Relaxed structures from a DFT study of gaseous CF3CHO; name: trifluoroacetaldehyde

They can include metastable forms and fragments. An ion may have rearranged or come apart. Learned potentials proposed many of the starting structures.

The neutral form of the molecule with SMILES FC(F)(F)C=O (2 C, 3 F, 1 H and 1 O atoms, singlet), relaxed in ωB97X-D3(BJ):
7
pbc="F F F"
F -0.84 -1.132 -0.852
C -0.609 -0.054 -0.084
F -1.042 1.028 -0.752
F -1.3 -0.172 1.04
C 0.909 0.079 0.162
O 1.387 0.057 1.254
H 1.495 0.194 -0.768

The cation of the molecule with SMILES FC(F)(F)C=O (2 C, 3 F, 1 H and 1 O atoms, charge +1, doublet), relaxed in ωB97X-D3(BJ):
7
pbc="F F F"
F -0.572 -1.111 -1.074
C -0.731 -0.095 -0.292
F -0.908 1.029 -0.903
F -1.512 -0.298 0.704
C 0.97 0.122 0.417
O 1.059 0.123 1.564
H 1.694 0.23 -0.416

The anion of the molecule with SMILES FC(F)(F)C=O (2 C, 3 F, 1 H and 1 O atoms, charge -1, doublet), relaxed in ωB97X-D3(BJ):
7
pbc="F F F"
F -0.903 -1.311 -0.553
C -0.532 -0.04 -0.09
F -1.003 0.81 -1.055
F -1.369 0.117 0.992
C 0.894 0.164 0.185
O 1.499 -0.476 1.119
H 1.415 0.736 -0.598

The neutral form of the molecule with SMILES O=C[C](F)F (2 C, 2 F, 1 H and 1 O atoms, doublet), relaxed in ωB97X-D3(BJ):
6
pbc="F F F"
O -1.036 -1.004 1.007
C -0.725 -0.204 0.128
C 0.618 0.175 -0.11
F 0.96 1.027 -1.046
F 1.637 -0.272 0.562
H -1.454 0.279 -0.541

The cation of the molecule with SMILES O=C[C](F)F (2 C, 2 F, 1 H and 1 O atoms, charge +1, singlet), relaxed in ωB97X-D3(BJ):
6
pbc="F F F"
O -1.125 -0.763 1.041
C -0.828 -0.148 0.079
C 0.713 0.141 -0.091
F 1.174 0.784 -1.05
F 1.527 -0.273 0.743
H -1.462 0.259 -0.721

The anion of the molecule with SMILES O=C[C](F)F (2 C, 2 F, 1 H and 1 O atoms, charge -1, singlet), relaxed in ωB97X-D3(BJ):
6
pbc="F F F"
O -1.126 -1.043 1.041
C -0.69 -0.225 0.16
C 0.576 0.163 -0.106
F 0.928 1.06 -1.09
F 1.712 -0.24 0.526
H -1.401 0.285 -0.531
